Relaxed structures: P-6m2 WN(10-10) on P4/mmm MnPd(001)

2 cells of WN(10-10) on 1 of MnPd(001), with [1-213] along [110]; the film is strained by −0.1% and −1.6% in the plane and +1.0% along its normal. The learned potential PET-MAD placed the film on the substrate, for up to three pairs of terminations. DFT then relaxed up to 6 Å on each side of the interface, with the rest of the substrate held and the rest of the film rigid, and the same atoms of each slab alone.

The interface (8 Mn, 10 N, 8 Pd and 10 W atoms), relaxed in r2SCAN+rVV10:
36
Lattice="4.0187 0 0 0 4.0187 0 0 0 38.4" pbc="T T F"
Pd 2.009 0 6.82
Pd 0 2.009 6.82
Mn 0 0 8.62
Mn 2.009 2.009 8.62
Pd 2.009 0 10.419
Pd 0 2.009 10.419
Mn 0 0 12.219
Mn 2.009 2.009 12.219
Pd 2.009 0 14.019
Pd 0 2.009 14.019
Mn 4.018 0 15.802
Mn 2.009 2.01 15.802
Pd 2.008 0 17.569
Pd 4.018 2.01 17.569
Mn 4.017 0.001 19.4
Mn 2.008 2.01 19.402
N 3.012 1.006 21.014
N 1.002 3.015 21.014
W 1.002 1.005 21.844
W 3.012 3.015 21.844
N 2.007 0.001 23.509
N 4.016 2.01 23.509
W 4.016 0.001 24.311
W 2.007 2.01 24.309
N 3.009 1.004 25.956
N 1 3.013 25.956
W 1.002 1.006 26.789
W 3.011 3.016 26.789
N 4.016 2.008 28.433
N 2.006 4.017 28.433
W 2.008 2.008 29.284
W 4.017 4.018 29.284
N 3.01 1.002 30.946
N 1.001 3.012 30.946
W 1.001 1.004 31.67
W 3.01 3.013 31.67

The strained slab of P-6m2 WN(10-10) alone (10 N and 10 W atoms), relaxed in r2SCAN+rVV10:
20
Lattice="4.0187 0 0 0 4.0187 0 0 0 24" pbc="T T F"
N 3.01 1.01 6.718
N 1 3.02 6.718
W 1 1.01 7.435
W 3.009 3.019 7.435
N 2.005 0.005 9.102
N 4.014 2.015 9.102
W 4.014 0.005 9.883
W 2.005 2.015 9.883
N 3.007 1.008 11.544
N 0.997 3.017 11.544
W 0.999 1.011 12.377
W 3.008 3.02 12.377
N 2.004 0.003 14.021
N 4.013 2.012 14.021
W 4.015 0.003 14.872
W 2.005 2.012 14.872
N 3.008 1.006 16.534
N 0.998 3.016 16.534
W 0.998 1.008 17.258
W 3.007 3.017 17.258
